Relaxed structures: amorphous SiO2/HfO2 with an oxide layer of 75% Cs and 25% La

Each slab has the added oxide between SiO2 below and HfO2 above. Learned potentials melted, quenched and relaxed it. DFT then relaxed only its middle, for up to 12 steps.

A slab (Cs6Hf24La2O102Si24), relaxed in r2SCAN:
158
Lattice="10.5 0 0 0 10.5 0 0 0 30" pbc="T T F"
O 0.204 5.249 5.125
O 2.096 7.242 5.259
O 9.776 2.42 5.38
O 7.091 1.838 5.526
O 10 7.893 5.481
O 7.37 8.236 5.464
O 4.869 7.239 5.595
O 8.949 10.359 5.589
Si 0.604 6.722 5.746
Si 8.625 1.405 6.012
Si 10.411 3.842 5.962
O 4.255 3.054 6.13
Si 3.409 7.758 6.103
Si 8.78 8.806 6.062
O 3.461 9.398 6.128
Si 6.324 7.329 6.316
Si 5.748 2.313 6.413
O 1.421 3.504 6.545
O 7.015 5.874 6.505
O 5.224 0.851 6.934
O 9.135 4.276 6.875
O 2.651 1.291 7.121
Si 2.862 2.906 7.052
Si 3.783 0.12 7.159
O 6.499 3.457 7.285
Si 7.624 4.631 7.329
O 0.657 6.54 7.363
O 3.221 7.095 7.581
O 8.755 1.414 7.655
O 8.639 8.682 7.711
O 6.136 8.044 7.78
Si 1.826 6.92 8.405
O 3.176 3.6 8.51
O 3.758 9.966 8.62
Si 7.291 8.768 8.67
O 7.843 4.937 8.893
O 7.026 10.352 8.918
Si 8.014 1.12 9.113
O 1.492 8.364 9.058
O 2.397 5.776 9.455
O 5.302 4.534 9.628
O 7.248 2.462 9.684
Si 3.629 4.634 9.683
Si 2.62 9.471 9.701
Si 6.879 4.078 9.936
O 7.213 8.039 10.114
O 9.086 0.547 10.211
Cs 0.784 2.606 10.357
O 2.013 0.18 10.472
O 3.552 8.374 10.509
O 3.311 4.302 11.247
O 7.437 4.437 11.428
Cs 10.495 6.23 11.725
Si 6.923 8.259 11.715
Si 9.203 10.376 11.714
O 10.487 9.397 11.901
O 5.361 5.612 12.149
Si 3.74 8.172 12.073
O 7.821 9.566 12.094
O 5.381 8.47 12.285
O 7.531 6.931 12.436
O 3.189 6.701 12.499
Si 3.864 5.199 12.575
O 9.362 1.139 12.689
Si 6.868 5.415 12.661
O 2.743 9.202 12.851
Si 1.093 9.239 13.171
Cs 3.673 1.62 13.379
O 0.817 2.812 13.497
Si 10.496 1.52 13.846
O 3.686 4.443 13.908
O 0.694 7.926 13.942
O 0.944 0.166 13.995
O 7.022 4.96 14.164
O 9.655 1.595 15.239
Cs 1.464 5.202 15.31
Cs 6.321 8.405 15.533
O 7.051 0.851 15.739
Si 8.486 1.368 16.297
La 6.212 4.893 16.436
Cs 0.414 8.742 16.571
O 4.834 2.875 16.674
O 4.365 6.438 16.682
O 4.24 10.32 16.941
Hf 5.607 1.191 17.122
O 8.182 2.802 17.056
O 8.06 6.334 17.124
O 8.973 0.209 17.347
Hf 3.794 6.63 18.524
La 3.212 3.124 18.56
O 1.98 0.929 18.727
O 4.71 4.837 18.715
O 2.057 5.252 18.682
O 4.97 8.373 18.662
O 7.017 1.241 18.841
O 2.338 8.288 18.81
O 4.571 1.307 18.928
O 7.146 4.703 18.919
Hf 3.603 9.969 18.898
Hf 8.463 6.352 19.004
Hf 8.339 3.043 19.082
O 7.751 8.381 19.064
O 9.695 4.5 19.344
Hf 8.543 10.243 19.267
O 9.582 1.633 19.769
O 10.308 6.903 19.757
O 10.308 9.75 20.027
Hf 0.911 5.04 20.279
Hf 0.92 1.113 20.366
Hf 1.133 8.264 20.439
Hf 6.076 8.296 20.394
Hf 5.796 4.809 20.47
O 4.844 6.633 20.474
Hf 5.801 1.372 20.561
O 1.639 3.088 20.616
O 4.855 9.993 20.59
O 4.708 3.103 20.701
O 7.309 2.994 20.887
O 7.37 6.496 20.856
O 2.199 10.039 20.933
O 7.372 10.171 20.948
O 2.086 6.55 21.006
O 0.93 1.308 22.573
O 6.179 1.307 22.574
O 0.929 4.806 22.571
O 6.179 4.807 22.576
O 0.928 8.313 22.572
O 6.179 8.306 22.572
O 3.458 1.311 22.768
O 8.708 1.305 22.773
O 3.458 4.81 22.77
O 8.706 4.804 22.77
O 3.457 8.312 22.765
O 8.707 8.308 22.771
Hf 2.343 3.06 23.056
Hf 7.592 3.054 23.059
Hf 2.343 6.562 23.053
Hf 7.593 6.556 23.058
Hf 2.34 10.062 23.054
Hf 7.592 10.057 23.059
Hf 4.926 1.308 24.159
Hf 10.18 1.306 24.161
Hf 4.929 4.809 24.161
Hf 10.18 4.805 24.157
Hf 4.927 8.31 24.156
Hf 10.179 8.309 24.159
O 0.975 3.06 24.529
O 6.223 3.057 24.533
O 0.975 6.561 24.526
O 6.225 6.561 24.532
O 0.971 10.062 24.529
O 6.217 10.057 24.527
O 3.781 3.061 24.585
O 9.033 3.057 24.586
O 3.783 6.562 24.58
O 9.035 6.556 24.581
O 3.776 10.061 24.584
O 9.028 10.057 24.592

A slab (Cs6Hf24La2O102Si24), relaxed in r2SCAN:
158
Lattice="10.5 0 0 0 10.5 0 0 0 30" pbc="T T F"
O 7.592 0.254 5.129
O 5.003 0.852 5.12
O 8.409 8.034 5.134
O 2.281 0.068 5.406
O 10.147 10.115 5.355
O 7.334 5.437 5.506
O 4.732 4.597 5.569
O 6.743 2.852 5.675
Si 8.635 9.6 5.657
Si 6.46 1.243 5.79
O 2.041 4.934 5.843
Si 3.574 0.929 5.918
O 3.147 2.494 5.873
O 9.927 5.965 5.939
Si 8.407 6.592 5.965
Si 6.264 4.363 6.125
Si 3.355 4.049 6.258
Si 0.918 10.482 6.304
Si 0.693 5.272 6.71
O 0.814 1.424 7.026
O 8.428 9.501 7.266
O 3.861 0.274 7.394
O 6.341 0.931 7.382
O 0.218 3.897 7.375
O 7.872 6.981 7.457
O 0.94 9.397 7.508
O 5.873 8.886 7.573
O 6.105 4.55 7.756
O 3.555 4.084 7.883
O 1.153 6.205 7.938
Si 7.405 8.448 7.961
Si 5.293 10.36 8.034
Si 0.314 2.493 8.116
O 9.287 2.164 8.509
Si 4.897 4.13 8.797
Si 0.577 9.418 9.097
O 1.201 2.426 9.512
O 5.352 2.756 9.513
Si 1.105 6.63 9.45
O 9.805 10.332 9.517
O 0.177 7.938 9.582
O 7.523 8.384 9.572
O 5.198 10.407 9.622
Si 9.069 1.237 9.814
O 2.63 6.978 9.818
O 1.907 9.875 9.907
O 7.506 1.305 10.107
O 4.516 5.104 10.054
O 0.467 5.434 10.299
O 5.127 7.559 10.303
Si 3.941 6.52 10.623
Si 6.44 2.403 10.667
Si 6.631 7.862 10.823
O 9.783 1.843 11.147
Si 0.867 2.215 11.121
Si 5.313 10.383 11.225
O 7.059 3.763 11.253
O 7.246 6.54 11.51
Si 2.264 9.998 11.486
O 5.677 1.406 11.746
O 6.385 9.242 11.73
O 1.688 1.005 11.847
O 3.853 10.051 11.81
Si 0.286 5.042 11.852
O 1.044 3.58 11.986
O 9.224 4.918 12.191
Si 7.575 5.052 12.227
O 3.506 6.583 12.189
O 1.749 8.689 12.284
O 0.998 6.149 12.784
Si 2.211 7.259 13.045
O 6.981 4.898 13.655
Cs 4.529 3.33 13.972
Cs 8.274 1.612 14.175
O 2.523 7.48 14.56
Cs 4.999 9.265 14.757
Cs 9.562 5.577 15.392
O 5.681 1.491 15.721
O 9.769 2.945 16.224
O 10.069 8.304 16.165
O 8.156 0.466 16.813
La 1.605 8.33 16.92
Cs 2.145 3.799 16.973
O 5.926 7.845 16.99
Cs 6.313 4.92 17.106
La 8.246 8.566 17.41
Hf 6.204 1.231 17.546
Hf 9.536 1.73 17.634
O 1.007 1.13 17.683
O 3.515 9.642 18.051
O 1.99 6.542 18.243
O 4.572 2.235 18.33
O 7.517 2.562 18.294
O 8.846 6.505 18.587
Hf 4.943 8.301 18.604
O 6.243 9.947 18.602
O 4.661 6.282 18.972
O 1.136 9.357 19.038
Hf 2.272 0.527 19.133
O 8.866 9.83 19.28
O 9.705 2.704 19.48
O 2.301 2.719 19.563
Hf 4.413 2.669 20.245
Hf 2.217 6.302 20.186
Hf 7.706 2.786 20.336
O 6.032 4.137 20.343
O 6.15 8.027 20.299
O 6.156 1.375 20.389
O 0.688 4.91 20.422
Hf 9.514 6.24 20.357
Hf 7.156 9.957 20.464
O 0.627 7.507 20.639
Hf 10.398 9.461 20.57
O 0.806 0.795 20.661
Hf 0.748 2.868 20.72
Hf 5.344 6.094 20.778
O 3.531 0.969 20.902
O 3.602 7.577 20.946
O 8.583 4.541 21.042
O 3.581 4.69 20.96
O 8.52 0.944 21.099
O 8.717 8.096 21.067
O 1.966 2.723 22.61
O 7.215 2.726 22.621
O 1.963 6.227 22.614
O 7.21 6.229 22.627
O 1.961 9.718 22.61
O 7.209 9.722 22.623
O 4.495 2.722 22.811
O 9.742 2.724 22.815
O 4.493 6.222 22.808
O 9.739 6.224 22.815
O 4.49 9.72 22.816
O 9.738 9.719 22.819
Hf 3.381 0.971 23.093
Hf 8.629 0.972 23.105
Hf 3.379 4.471 23.093
Hf 8.627 4.472 23.108
Hf 3.376 7.97 23.096
Hf 8.623 7.972 23.109
Hf 0.719 2.72 24.198
Hf 5.964 2.721 24.205
Hf 0.714 6.221 24.201
Hf 5.959 6.221 24.208
Hf 0.718 9.718 24.2
Hf 5.963 9.72 24.208
O 2.012 0.968 24.564
O 4.817 0.972 24.627
O 7.259 0.973 24.576
O 10.072 0.972 24.627
O 2.013 4.467 24.567
O 4.816 4.474 24.624
O 7.259 4.469 24.582
O 10.071 4.474 24.629
O 2.012 7.973 24.574
O 4.816 7.968 24.627
O 7.259 7.976 24.587
O 10.07 7.969 24.631

A slab (Cs6Hf24La2O102Si24), relaxed in r2SCAN:
158
Lattice="10.5 0 0 0 10.5 0 0 0 30" pbc="T T F"
O 1.678 7.81 5.063
O 2.26 10.498 5.296
O 1.025 2.388 5.506
O 9.948 6.637 5.528
O 1.518 5.007 5.561
O 4.038 8.484 5.715
O 7.526 5.428 5.834
Si 1.042 6.544 5.845
Si 2.509 8.99 5.821
Si 2.102 1.363 6.171
O 3.497 2.172 6.161
O 5.747 3.474 6.236
O 5.216 6.1 6.196
O 5.687 0.768 6.321
Si 0.705 3.779 6.281
O 9.637 4.157 6.254
Si 9.001 5.64 6.383
Si 6.244 4.941 6.682
Si 4.938 7.596 6.724
Si 4.978 2.168 6.775
O 6.199 8.6 6.996
O 1.365 6.654 7.444
O 2.074 9.091 7.374
Si 6.011 10.142 7.462
O 1.629 1.094 7.72
O 0.963 3.523 7.883
O 8.922 6.267 7.875
O 7.383 0.137 8.13
O 4.189 7.248 8.092
O 9.574 1.588 8.179
O 6.573 4.87 8.289
O 4.911 2.234 8.419
Si 1.471 7.997 8.369
Si 0.591 2.062 8.523
O 4.709 10.22 8.488
O 10.448 8.305 8.796
Si 8.236 1.189 8.998
Si 9.401 7.131 9.11
O 7.391 2.544 9.244
Si 4.734 0.965 9.543
Si 6.778 3.976 9.615
Si 4.03 7.583 9.694
O 2.405 7.929 9.692
O 8.158 7.672 9.982
O 0.759 2.219 10.101
O 10.185 6.069 10.06
O 8.755 0.557 10.408
O 2.499 4.216 10.38
O 4.926 8.655 10.449
O 5.971 0.487 10.478
O 5.381 3.909 10.467
O 4.176 6.2 10.53
O 7.944 4.598 10.595
O 3.565 1.15 10.684
Si 3.976 4.663 10.938
Si 1.308 3.35 11.122
Si 9.333 5.23 11.143
Si 8.17 7.796 11.618
Si 5.882 9.629 11.557
O 10.442 4.185 11.672
Si 8.688 0.069 11.97
O 9.223 8.979 12.027
O 6.669 8.133 12.057
O 8.789 6.369 12.231
Si 3.529 0.699 12.309
O 1.922 2.686 12.4
Cs 1.596 7.54 12.448
O 7.145 10.456 12.437
O 3.913 4.468 12.531
O 4.658 10.033 12.573
O 2.189 0.006 12.851
O 9.459 1.008 12.999
Cs 6.858 2.78 13.154
O 4.038 1.895 13.375
Si 3.524 3.442 13.78
La 0.944 1.409 14.128
O 2.164 3.587 14.716
O 4.558 4.051 14.905
O 2.808 6.771 14.852
Cs 6.446 6.411 15.133
Cs 3.863 9.277 15.539
Hf 3.061 5.259 15.913
Cs 10.399 7.855 16.149
O 1.238 0.465 16.175
Cs 9.629 3.674 16.224
O 1.336 5.377 16.976
O 8.481 5.998 17.101
O 4.406 6.038 17.168
La 1.087 0.465 18.364
O 9.653 1.848 18.67
O 3.358 9.908 18.728
O 6.556 1.751 18.819
O 3.087 4.325 18.849
O 6.448 7.005 18.825
O 9.645 9.678 18.756
O 6.473 4.503 18.886
O 9.958 4.485 18.941
Hf 1.27 5.543 18.92
O 6.577 9.72 18.889
Hf 8.154 5.776 18.956
Hf 4.75 5.837 19.1
O 0.049 7.096 19.169
Hf 5.003 0.426 19.255
Hf 8.202 0.6 19.313
O 2.744 6.947 19.319
O 1.363 2.083 20.137
O 4.554 2.004 20.357
Hf 9.964 3.104 20.363
Hf 6.507 3.209 20.392
Hf 6.576 8.284 20.384
Hf 9.914 8.494 20.37
Hf 3.149 8.553 20.37
Hf 2.955 3.255 20.493
O 8.307 7.232 20.498
O 4.792 7.322 20.632
O 1.288 9.403 20.745
O 8.236 1.954 20.787
O 4.784 4.515 20.897
O 8.218 4.452 20.851
O 1.275 4.571 20.884
O 4.854 9.824 20.891
O 8.236 9.771 20.915
O 3.019 3.333 22.547
O 6.521 3.334 22.548
O 3.021 8.584 22.536
O 6.518 8.586 22.537
O 10.021 8.589 22.535
O 10.021 3.335 22.55
O 3.02 0.61 22.731
O 6.52 0.61 22.734
O 10.02 0.615 22.732
O 3.021 5.857 22.742
O 6.521 5.858 22.74
O 10.021 5.861 22.73
Hf 1.27 4.743 23.031
Hf 4.77 4.744 23.032
Hf 8.271 4.743 23.032
Hf 1.269 9.995 23.018
Hf 4.769 9.994 23.016
Hf 8.27 9.997 23.017
Hf 3.02 2.076 24.126
Hf 6.52 2.076 24.128
Hf 10.021 2.076 24.13
Hf 3.021 7.332 24.123
Hf 6.521 7.333 24.123
Hf 10.021 7.331 24.117
O 1.27 0.927 24.549
O 4.769 0.927 24.547
O 1.271 3.369 24.503
O 4.769 3.369 24.501
O 8.269 3.369 24.505
O 1.269 8.622 24.489
O 4.768 8.623 24.49
O 8.267 8.622 24.486
O 8.27 0.927 24.551
O 1.266 6.182 24.552
O 4.771 6.182 24.555
O 8.274 6.183 24.552

A slab (Cs6Hf24La2O102Si24), relaxed in r2SCAN:
158
Lattice="10.5 0 0 0 10.5 0 0 0 30" pbc="T T F"
O 5.72 2.302 5.123
O 0.426 2.668 5.058
O 3.056 2.138 5.18
O 8.345 2.953 5.211
O 6.562 4.777 5.689
Si 6.883 3.196 5.818
Si 9.728 3.36 5.919
Si 4.426 1.811 5.971
Si 1.737 2.535 6.014
O 10.031 4.957 6.044
O 4.343 6.039 6.013
O 3.531 8.483 6.091
O 1.696 6.511 6.192
O 4.562 0.267 6.348
Si 3.181 6.99 6.593
Si 5.746 5.693 6.738
O 1.871 3.975 6.782
Si 0.891 5.282 6.884
O 1.403 1.349 7.09
O 6.633 6.939 7.226
Si 4.098 9.515 7.214
O 4.299 2.592 7.394
O 6.863 2.815 7.413
O 9.836 2.84 7.473
O 9.449 0.381 7.948
Si 0.095 1.511 8.046
O 5.412 4.876 8.099
O 5.341 8.984 8.103
Si 5.512 3.273 8.213
O 3.284 7.019 8.228
O 7.892 8.933 8.275
O 0.522 5.616 8.422
Si 6.588 8.017 8.43
O 2.936 9.624 8.366
Si 8.358 10.296 8.97
Si 2.836 8.237 9.227
O 7.203 0.813 9.467
O 0.49 1.657 9.605
O 1.325 7.879 9.643
O 5.71 2.722 9.695
Si 0.7 6.406 9.874
O 6.625 7.327 9.862
Cs 8.615 3.994 10.106
O 9.229 9.84 10.233
O 3.745 8.182 10.54
O 1.608 5.383 10.732
O 9.864 6.752 10.726
Si 6.35 1.483 10.813
O 5.031 0.563 11.083
O 5.774 5.268 11.107
Si 0.966 1.446 11.158
O 3.625 3.778 11.235
O 2.36 0.666 11.267
Si 6.448 6.708 11.334
O 1.069 2.982 11.685
Si 2.132 4.199 11.709
Si 8.959 10.315 11.737
O 7.633 0.749 11.892
Si 5.096 4.01 11.916
O 6.204 2.804 11.985
O 10.307 0.725 12.073
O 7.822 6.479 12.124
Si 4.097 8.158 12.112
Si 3.784 0.626 12.151
Si 9.29 7.204 12.247
O 5.663 7.785 12.252
O 9.012 8.86 12.503
O 3.747 9.57 12.78
O 3.327 6.974 12.892
O 2.195 4.708 13.247
O 3.866 1.693 13.28
O 4.808 4.725 13.394
O 10.073 6.646 13.472
Si 3.457 5.598 13.782
Cs 1.188 8.885 14.226
Cs 6.928 2.463 14.906
O 3.317 5.967 15.311
Cs 0.16 4.583 15.548
Cs 7.265 7.308 15.694
Cs 3.498 1.446 16.076
O 1.395 10.191 16.69
O 5.333 4.259 16.866
O 9.361 2.194 16.979
Hf 3.81 5.328 17.221
O 9.098 9.245 17.197
O 2.278 3.984 17.326
Hf 10.284 0.378 17.401
O 4.275 7.205 18.015
La 2.029 8.527 18.795
O 7.451 1.661 18.858
O 0.531 1.791 18.875
Hf 9.111 2.844 18.924
O 3.593 1.895 18.986
La 5.64 3.079 19.02
O 7.069 9.661 19.015
Hf 8.902 8.571 19.114
O 3.984 9.722 19.059
O 7.718 4.335 19.229
O 3.751 4.686 19.204
O 7.412 7.145 19.171
O 10.356 7.175 19.25
O 0.08 9.913 19.169
Hf 2.057 3.225 19.264
O 0.154 4.307 19.295
Hf 5.54 8.383 19.358
O 2.225 6.851 20.377
Hf 7.29 0.485 20.574
Hf 3.767 0.555 20.604
Hf 7.205 5.689 20.617
Hf 0.394 5.787 20.61
O 9.12 1.676 20.677
O 5.393 6.867 20.65
Hf 0.411 0.651 20.794
O 5.56 1.472 20.774
O 2.052 1.721 20.894
Hf 3.784 5.742 20.889
O 8.89 9.494 21.003
O 2.023 9.685 20.998
O 2.037 4.391 21.077
O 5.595 4.407 21.08
O 5.549 9.488 21.083
O 9.049 5.463 21.281
O 0.288 2.536 22.689
O 3.79 2.536 22.685
O 7.297 2.534 22.689
O 0.287 7.787 22.678
O 3.789 7.788 22.679
O 7.293 7.783 22.68
O 0.286 5.061 22.88
O 3.787 5.061 22.882
O 7.29 5.06 22.881
O 0.287 10.314 22.872
O 3.791 10.314 22.875
O 7.291 10.311 22.87
Hf 2.035 3.947 23.171
Hf 5.538 3.949 23.172
Hf 9.038 3.943 23.175
Hf 2.037 9.2 23.159
Hf 5.54 9.197 23.162
Hf 9.039 9.194 23.158
Hf 0.287 1.279 24.268
Hf 3.79 1.283 24.267
Hf 7.291 1.276 24.268
Hf 0.286 6.535 24.264
Hf 3.786 6.536 24.265
Hf 7.289 6.533 24.267
O 2.04 2.574 24.642
O 5.537 2.575 24.642
O 2.035 7.827 24.631
O 5.534 7.829 24.637
O 9.038 7.826 24.637
O 2.038 0.133 24.687
O 5.543 0.132 24.691
O 9.037 0.128 24.688
O 9.039 2.571 24.65
O 2.035 5.386 24.695
O 5.538 5.388 24.694
O 9.036 5.384 24.698

A slab (Cs6Hf24La2O102Si24), relaxed in r2SCAN:
158
Lattice="10.5 0 0 0 10.5 0 0 0 30" pbc="T T F"
O 8.34 2.939 5.003
O 9.342 5.638 5.242
O 2.795 9.296 5.433
O 4.373 0.968 5.591
O 0.444 3.66 5.601
O 0.24 7.899 5.567
Si 9.357 4.074 5.689
O 2.63 5.498 5.707
O 7.881 7.636 5.963
O 5.598 9.187 6.013
O 5.832 3.13 6.131
Si 9.432 7.019 6.11
Si 4.148 9.952 6.138
O 2.979 3.093 6.208
Si 1.805 4.212 6.333
O 5.072 6.774 6.301
Si 1.552 8.604 6.306
Si 4.413 2.364 6.439
Si 7.42 2.819 6.411
Si 6.339 7.835 6.577
Si 3.541 6.37 6.756
O 8.438 3.956 7.087
O 2.469 7.542 7.17
O 0.802 9.751 7.169
O 7.462 1.465 7.344
O 9.897 6.681 7.65
O 3.784 10.035 7.731
O 1.189 4.68 7.79
O 4.423 2.023 8.028
O 3.766 5.393 8.03
O 6.7 7.83 8.155
Si 0.62 0.262 8.409
O 9.77 1.144 8.395
O 1.883 1.278 8.409
Si 3.447 0.871 8.592
Si 0.252 5.694 8.651
Si 8.202 1.289 8.799
O 7.727 2.668 9.535
O 9.723 4.798 9.53
Si 4.237 5.79 9.505
O 5.862 5.785 9.541
Si 6.71 7.173 9.628
O 0.657 9.796 9.705
O 1.08 6.509 9.788
O 7.884 0.123 9.901
O 3.766 7.308 9.959
O 3.751 0.581 10.129
O 8.171 6.787 10.168
O 3.649 4.759 10.577
O 6.042 8.139 10.738
Si 8.918 5.483 10.755
Si 7.392 2.938 11.098
Si 4.54 7.913 11.29
Si 0.621 9.733 11.314
O 5.823 2.928 11.428
Si 0.934 6.65 11.409
O 8.008 4.397 11.514
Si 8.125 0.167 11.579
Si 3.385 0.269 11.668
O 1 8.217 11.784
O 1.76 0.245 11.908
O 8.247 1.808 11.897
O 9.996 6.023 11.852
O 3.922 9.245 11.934
O 9.678 10.162 11.856
Si 3.546 5.272 12.122
O 1.993 5.77 12.287
O 4.463 6.631 12.329
O 7.073 10.013 12.519
O 3.99 1.417 12.594
Si 5.008 2.692 12.852
O 3.996 4.029 13.025
O 5.964 2.465 14.06
Cs 10.225 3.152 14.072
La 6.401 0.107 14.88
Cs 6.547 6.059 14.882
Cs 0.698 8.302 15.233
O 4.308 0.184 15.576
Cs 3.035 2.729 15.916
O 8.3 10.164 16.07
O 4.39 5.12 16.498
O 8.979 7.373 16.606
O 5.986 8.838 16.618
O 8.296 4.461 16.736
O 1.008 5.777 16.892
O 2.959 8.016 16.97
Hf 4.048 9.63 17.261
Hf 7.838 8.758 17.393
Hf 9.547 5.609 17.646
Hf 2.988 6.053 17.584
Cs 9.832 1.642 17.73
O 2.802 0.718 17.986
La 6.13 4.649 18.256
O 2.844 3.875 18.558
O 4.732 6.454 18.751
O 8.028 6.39 18.916
O 8.482 9.748 18.985
O 4.845 9.895 19.027
O 10.262 4.393 19.123
Hf 3.145 1.981 19.503
O 5.104 2.788 19.554
O 2.338 6.416 19.591
O 7.853 2.934 19.677
O 1.249 2.418 20.13
Hf 1.697 4.597 20.199
Cs 1.103 9.167 20.507
O 6.005 5.26 20.7
Hf 4.215 6.374 20.675
Hf 9.768 3.154 20.825
O 6.455 8.369 20.81
Hf 7.661 6.497 20.93
Hf 8.021 9.902 20.911
Hf 6.491 2.782 20.999
Hf 4.903 9.821 20.956
O 6.42 0.743 21.055
O 3.631 0.924 21.209
O 3.412 4.67 21.345
O 9.079 1.137 21.367
O 8.913 8.112 21.409
O 3.749 8.195 21.411
O 8.458 4.661 21.45
O 0.446 4.496 21.636
O 2.166 2.88 23.074
O 7.418 2.879 23.064
O 2.168 6.379 23.075
O 7.419 6.379 23.064
O 2.166 9.881 23.075
O 7.417 9.881 23.065
O 4.692 2.875 23.27
O 9.945 2.877 23.265
O 4.693 6.374 23.268
O 9.946 6.377 23.263
O 4.692 9.875 23.27
O 9.944 9.875 23.266
Hf 8.831 1.126 23.55
Hf 8.831 4.626 23.549
Hf 8.832 8.125 23.549
Hf 3.579 1.126 23.562
Hf 3.579 4.625 23.561
Hf 3.581 8.125 23.56
Hf 0.914 2.875 24.657
Hf 6.168 2.874 24.651
Hf 0.914 6.375 24.657
Hf 6.168 6.374 24.651
Hf 0.914 9.874 24.657
Hf 6.168 9.874 24.652
O 2.209 1.129 25.034
O 7.462 1.128 25.022
O 2.209 4.625 25.033
O 7.461 4.627 25.02
O 2.209 8.128 25.031
O 7.46 8.127 25.019
O 5.022 1.124 25.083
O 10.268 1.125 25.077
O 5.021 4.625 25.082
O 10.267 4.626 25.079
O 5.021 8.124 25.082
O 10.267 8.124 25.079

A slab (Cs6Hf24La2O102Si24), relaxed in r2SCAN:
158
Lattice="10.5 0 0 0 10.5 0 0 0 30" pbc="T T F"
O 6.88 1.986 5.131
O 9.453 3.037 5.121
O 0.9 5.006 5.225
O 8.8 5.603 5.345
O 7.811 8.13 5.366
O 8.746 0.333 5.504
O 3.539 5.602 5.522
O 6.226 5.941 5.625
Si 8.409 1.913 5.707
Si 9.922 4.499 5.741
O 1.839 7.519 5.735
O 4.389 0.881 5.784
O 4.967 3.49 5.83
Si 2.026 5.938 5.988
Si 7.684 6.596 5.968
O 2.057 10.131 6.036
Si 5.539 1.998 6.054
Si 4.941 5.082 6.141
O 10.185 8.838 6.054
Si 8.664 9.329 6.114
Si 1.22 8.806 6.478
Si 3.386 0.126 6.825
O 8.416 2.32 7.278
O 10.035 4.465 7.37
O 3.985 9.291 7.511
O 5.978 1.661 7.6
O 1.813 5.718 7.589
O 7.998 6.759 7.582
O 8.048 9.364 7.635
O 4.933 5.23 7.744
O 3.024 1.074 8.068
O 1.264 8.725 8.099
O 1.68 3.224 8.167
Si 0.859 4.606 8.284
O 5.887 7.891 8.293
Si 7.259 2.281 8.393
Si 7.469 8.053 8.434
Si 4.512 8.521 8.812
Si 2.78 2.361 8.988
O 6.71 3.746 8.959
Si 5.211 4.409 9.091
O 3.295 7.526 9.157
O 4.095 3.257 9.275
Si 1.844 8.219 9.504
O 7.663 1.39 9.632
O 0.588 4.818 9.852
O 8.041 8.063 9.936
O 4.896 9.338 10.185
O 5.134 5.505 10.308
O 1.958 9.633 10.271
O 2.332 1.773 10.445
O 1.055 7.203 10.456
Si 1.172 5.695 11.125
Si 2.182 0.378 11.248
Si 7.515 1.225 11.261
O 2.785 5.317 11.418
Si 8.101 8.786 11.394
Si 4.175 6.138 11.481
O 7.185 10.109 11.459
Cs 8.175 4.641 11.575
O 3.622 7.685 11.643
O 9.098 1.391 11.716
Si 4.389 9.128 11.728
O 9.585 9.271 11.823
O 6.545 2.182 12.01
O 3.504 10.427 12.123
O 0.997 0.538 12.313
O 0.363 5.46 12.437
O 7.529 7.617 12.398
Si 9.891 0.252 12.563
O 5.249 6.157 12.749
O 5.36 8.838 13.014
Si 6.166 7.428 13.282
Cs 0.813 7.941 13.978
O 9.598 0.267 14.094
Cs 1.107 3.086 14.233
Cs 5.972 1.185 14.773
O 6.528 7.156 14.808
O 9.334 8.001 16.344
O 3.49 2.001 16.448
Hf 7.673 6.991 16.45
O 9.277 5.458 16.494
O 1.72 7.209 16.649
Cs 4.053 4.854 16.699
Cs 9.726 0.363 16.776
O 7.52 2.439 17.433
O 6.985 5.476 17.637
Hf 0.033 6.913 17.6
O 6.851 8.285 17.747
Hf 8.683 4.031 17.906
La 2.99 8.398 18.227
Hf 3.337 1.63 18.287
O 2.057 0.038 18.446
O 10.121 2.826 18.591
O 5.107 0.436 18.865
O 4.991 3.136 19.036
O 2.37 3.27 18.991
O 9.957 5.432 18.984
O 9.512 8.386 19.025
Hf 6.712 1.933 19.242
O 4.766 6.651 19.217
O 1.336 7.207 19.268
O 8.05 0.32 19.523
Hf 7.522 8.87 19.492
Hf 6.579 5.64 19.634
O 7.57 3.846 19.677
Hf 0.741 3.754 20.004
La 0.121 0.159 20.201
O 7.909 6.931 20.318
Hf 10.133 7.016 20.645
O 3.466 8.705 20.572
O 3.3 1.477 20.695
Hf 4.086 3.31 20.837
Hf 4.568 10.403 20.817
O 2.901 4.955 20.877
Hf 3.827 6.668 20.982
O 6.162 9.052 21.042
O 0.643 2.115 21.134
O 5.858 1.778 21.185
O 5.48 5.245 21.256
O 0.44 5.327 21.294
O 0.48 8.716 21.296
O 4.606 0.041 22.884
O 9.855 0.038 22.88
O 4.605 3.538 22.884
O 9.854 3.534 22.876
O 4.605 7.038 22.883
O 9.853 7.037 22.876
O 1.886 0.037 23.075
O 7.136 0.043 23.078
O 1.885 3.54 23.072
O 7.134 3.541 23.078
O 1.885 7.038 23.076
O 7.134 7.042 23.083
Hf 0.771 1.788 23.357
Hf 6.02 1.791 23.367
Hf 0.772 5.287 23.358
Hf 6.022 5.291 23.368
Hf 0.772 8.788 23.36
Hf 6.023 8.792 23.366
Hf 3.358 0.038 24.467
Hf 8.61 0.04 24.467
Hf 3.356 3.538 24.467
Hf 8.61 3.538 24.465
Hf 3.359 7.037 24.468
Hf 8.612 7.038 24.468
O 4.656 1.788 24.844
O 9.908 1.789 24.836
O 4.657 5.289 24.843
O 9.908 5.286 24.833
O 4.656 8.788 24.84
O 9.908 8.783 24.836
O 2.213 1.791 24.883
O 7.465 1.792 24.892
O 2.213 5.288 24.889
O 7.467 5.289 24.894
O 2.214 8.789 24.89
O 7.466 8.794 24.893
